Relaxed crystal structures

LiMnOs3 (P4/nmm), relaxed in r2SCAN:
{"group": "P4/nmm", "origin": 2, "cell": {"a": 2.726, "c": 20.292}, "sites": [["Li", "2c", 0.25, 0.25, 0.0637], ["Mn", "2c", 0.25, 0.25, 0.8285], ["Os", "2c", 0.25, 0.25, 0.2681], ["Os", "2c", 0.25, 0.25, 0.456], ["Os", "2c", 0.25, 0.25, 0.6444]]}

LiMnOs3 (P2/c), relaxed in r2SCAN:
{"group": "P2/c", "cell": {"a": 22.381, "b": 2.743, "c": 4.757, "beta": 91.08}, "sites": [["Li", "4g", 0.0586, 0.236, 0.3787], ["Mn", "4g", 0.1645, 0.2827, 0.0545], ["Os", "4g", 0.2602, 0.2413, 0.3957], ["Os", "4g", 0.3556, 0.2516, 0.0713], ["Os", "4g", 0.4513, 0.2488, 0.4128]]}

LiMnOs3 (C2/m), relaxed in r2SCAN:
{"group": "C2/m", "cell": {"a": 4.744, "b": 2.752, "c": 44.832, "beta": 91.44}, "sites": [["Li", "4i", 0.0439, 0, 0.0866], ["Li", "4i", 0.3221, 0, 0.9712], ["Mn", "4i", 0.1836, 0, 0.4751], ["Mn", "4i", 0.2488, 0, 0.8602], ["Os", "4i", 0.101, 0, 0.1875], ["Os", "4i", 0.1257, 0, 0.283], ["Os", "4i", 0.1485, 0, 0.3796], ["Os", "4i", 0.175, 0, 0.5728], ["Os", "4i", 0.197, 0, 0.6682], ["Os", "4i", 0.2201, 0, 0.7648]]}

LiMnOs3 (P212121), relaxed in r2SCAN:
{"group": "P2_12_12_1", "cell": {"a": 6.699, "b": 6.648, "c": 6.369}, "sites": [["Os", "4a", 0.072, 0.0683, 0.0534], ["Os", "4a", 0.6755, 0.6841, 0.6981], ["Li", "4a", 0.1292, 0.2068, 0.448], ["Mn", "4a", 0.4606, 0.1161, 0.198], ["Os", "4a", 0.2159, 0.4574, 0.1307]]}

LiMnOs3 (P-1), relaxed in r2SCAN:
{"group": "P-1", "cell": {"a": 2.736, "b": 4.73, "c": 44.838, "alpha": 90.03, "beta": 90.01, "gamma": 90.14}, "sites": [["Li", "2i", 0.0032, 0.1684, 0.0288], ["Li", "2i", 0.0455, 0.8474, 0.0865], ["Li", "2i", 0.4539, 0.6521, 0.9134], ["Li", "2i", 0.497, 0.3318, 0.9713], ["Mn", "2i", 0, 0.1714, 0.4764], ["Mn", "2i", 0.0013, 0.5078, 0.5722], ["Mn", "2i", 0.0063, 0.4994, 0.1399], ["Mn", "2i", 0.4936, 0.0002, 0.8604], ["Os", "2i", 0.0008, 0.1684, 0.8125], ["Os", "2i", 0.0022, 0.5019, 0.6682], ["Os", "2i", 0.0021, 0.5021, 0.7648], ["Os", "2i", 0.0034, 0.1692, 0.7166], ["Os", "2i", 0.0032, 0.1697, 0.6202], ["Os", "2i", 0.4962, 0.3304, 0.2829], ["Os", "2i", 0.4974, 0.3329, 0.379], ["Os", "2i", 0.4977, 0.9893, 0.4274], ["Os", "2i", 0.4981, 0.9971, 0.235], ["Os", "2i", 0.4975, 0.998, 0.3315], ["Os", "2i", 0.4988, 0.331, 0.1873], ["Os", "2i", 0.4991, 0.3332, 0.5243]]}

LiMnOs3 (P-3m1), relaxed in r2SCAN:
{"group": "P-3m1", "cell": {"a": 2.743, "c": 44.702}, "sites": [["Li", "2d", "1/3", "2/3", 0.0289], ["Li", "2c", 0, 0, 0.0869], ["Mn", "2d", "1/3", "2/3", 0.8597], ["Os", "2c", 0, 0, 0.1885], ["Os", "2d", "1/3", "2/3", 0.7639], ["Os", "2c", 0, 0, 0.2837], ["Mn", "2d", "1/3", "2/3", 0.6681], ["Os", "2d", "1/3", "2/3", 0.3798], ["Os", "2d", "1/3", "2/3", 0.5724], ["Os", "2d", "1/3", "2/3", 0.4756]]}

LiMnOs3 (P-3m1), relaxed in r2SCAN:
{"group": "P-3m1", "cell": {"a": 2.757, "c": 178.446}, "sites": [["Li", "2d", "1/3", "2/3", 0.0072], ["Li", "2c", 0, 0, 0.0217], ["Li", "2d", "2/3", "1/3", 0.0361], ["Li", "2d", "1/3", "2/3", 0.0506], ["Li", "2c", 0, 0, 0.065], ["Li", "2d", "2/3", "1/3", 0.0795], ["Li", "2d", "1/3", "2/3", 0.0939], ["Li", "2c", 0, 0, 0.1087], ["Mn", "2d", "2/3", "1/3", 0.1218], ["Os", "2c", 0, 0, 0.1339], ["Os", "2d", "2/3", "1/3", 0.1458], ["Os", "2c", 0, 0, 0.1577], ["Mn", "2d", "2/3", "1/3", 0.1698], ["Os", "2d", "1/3", "2/3", 0.1819], ["Os", "2d", "2/3", "1/3", 0.1938], ["Os", "2d", "1/3", "2/3", 0.2057], ["Mn", "2d", "2/3", "1/3", 0.2178], ["Os", "2c", 0, 0, 0.23], ["Os", "2d", "2/3", "1/3", 0.2418], ["Os", "2c", 0, 0, 0.2537], ["Mn", "2d", "2/3", "1/3", 0.2658], ["Os", "2d", "1/3", "2/3", 0.278], ["Os", "2d", "2/3", "1/3", 0.2899], ["Os", "2d", "1/3", "2/3", 0.3017], ["Mn", "2d", "2/3", "1/3", 0.3139], ["Os", "2c", 0, 0, 0.326], ["Os", "2d", "2/3", "1/3", 0.3379], ["Os", "2c", 0, 0, 0.3497], ["Mn", "2d", "2/3", "1/3", 0.3619], ["Os", "2d", "1/3", "2/3", 0.374], ["Os", "2d", "2/3", "1/3", 0.3859], ["Os", "2d", "1/3", "2/3", 0.3978], ["Mn", "2d", "2/3", "1/3", 0.4099], ["Os", "2c", 0, 0, 0.422], ["Os", "2d", "2/3", "1/3", 0.4339], ["Os", "2c", 0, 0, 0.4458], ["Mn", "2d", "2/3", "1/3", 0.4579], ["Os", "2d", "1/3", "2/3", 0.47], ["Os", "2d", "2/3", "1/3", 0.4819], ["Os", "2d", "1/3", "2/3", 0.4939]]}

LiMnOs3 (P-1), relaxed in r2SCAN:
{"group": "P-1", "cell": {"a": 4.743, "b": 2.74, "c": 91.5, "alpha": 89.86, "beta": 88.51, "gamma": 89.99}, "sites": [["Li", "2i", 0.2463, 0.1872, 0.0086], ["Li", "2i", 0.7395, 0.594, 0.0236], ["Li", "2i", 0.2319, 0.9473, 0.0411], ["Li", "2i", 0.7257, 0.3733, 0.0552], ["Li", "2i", 0.2171, 0.5886, 0.0738], ["Li", "2i", 0.712, 1.0506, 0.0852], ["Li", "2i", 0.2012, 0.0376, 0.1074], ["Li", "2i", 0.7006, 0.5604, 0.1125], ["Mn", "2i", 0.8492, 0.0652, 0.1369], ["Mn", "2i", 0.3446, 0.4973, 0.1364], ["Os", "2i", 0.1707, 0.0203, 0.1603], ["Os", "2i", 0.6693, 0.5374, 0.1603], ["Os", "2i", 0.8257, 0.0295, 0.1835], ["Os", "2i", 0.3252, 0.524, 0.1836], ["Os", "2i", 0.1454, 0.0168, 0.2068], ["Os", "2i", 0.6455, 0.5329, 0.2068], ["Mn", "2i", 0.8003, 0.0394, 0.2305], ["Mn", "2i", 0.3005, 0.5072, 0.2304], ["Os", "2i", 0.4562, 0.012, 0.254], ["Os", "2i", 0.9576, 0.5284, 0.254], ["Os", "2i", 0.7767, 0.0191, 0.2773], ["Os", "2i", 0.2774, 0.5192, 0.2773], ["Os", "2i", 0.4328, 0.0254, 0.3006], ["Os", "2i", 0.9341, 0.5106, 0.3005], ["Mn", "2i", 0.755, -0.0007, 0.3241], ["Mn", "2i", 0.255, 0.531, 0.3242], ["Os", "2i", 0.0753, 0.0226, 0.3477], ["Os", "2i", 0.5755, 0.5042, 0.3477], ["Os", "2i", 0.732, 0.0073, 0.371], ["Os", "2i", 0.2319, 0.5149, 0.371], ["Os", "2i", 0.0522, 0.0183, 0.3943], ["Os", "2i", 0.5521, 0.5002, 0.3943], ["Mn", "2i", 0.7083, -0.0078, 0.4178], ["Mn", "2i", 0.2081, 0.5237, 0.4178], ["Os", "2i", 0.3632, 0.0122, 0.4413], ["Os", "2i", 0.8631, 0.4979, 0.4413], ["Os", "2i", 0.6838, 0.0012, 0.4646], ["Os", "2i", 0.1835, 0.5047, 0.4646], ["Os", "2i", 0.3387, 0.0014, 0.4881], ["Os", "2i", 0.8388, 0.5002, 0.4881]]}

LiMnOs3 (Pbcm), relaxed in r2SCAN:
{"group": "Pbcm", "cell": {"a": 58.872, "b": 4.701, "c": 4.331}, "sites": [["Li", "4d", 0.0178, 0.0043, 0.25], ["Li", "4d", 0.053, 0.5077, 0.25], ["Li", "4d", 0.0882, 0.0219, 0.25], ["Li", "4d", 0.1209, 0.5517, 0.25], ["Mn", "4d", 0.1463, 0.0835, 0.25], ["Mn", "4d", 0.2135, 0.577, 0.25], ["Mn", "4d", 0.3748, 0.0765, 0.25], ["Mn", "4d", 0.4655, 0.0771, 0.25], ["Os", "4d", 0.1683, 0.5863, 0.25], ["Os", "4d", 0.1912, 0.0868, 0.25], ["Os", "4d", 0.2356, 0.0808, 0.25], ["Os", "4d", 0.259, 0.5829, 0.25], ["Os", "4d", 0.2825, 0.0842, 0.25], ["Os", "4d", 0.3055, 0.5841, 0.25], ["Os", "4d", 0.329, 0.083, 0.25], ["Os", "4d", 0.3523, 0.5813, 0.25], ["Os", "4d", 0.3969, 0.5837, 0.25], ["Os", "4d", 0.4203, 0.0849, 0.25], ["Os", "4d", 0.4439, 0.5833, 0.25], ["Os", "4d", 0.4886, 0.5827, 0.25]]}
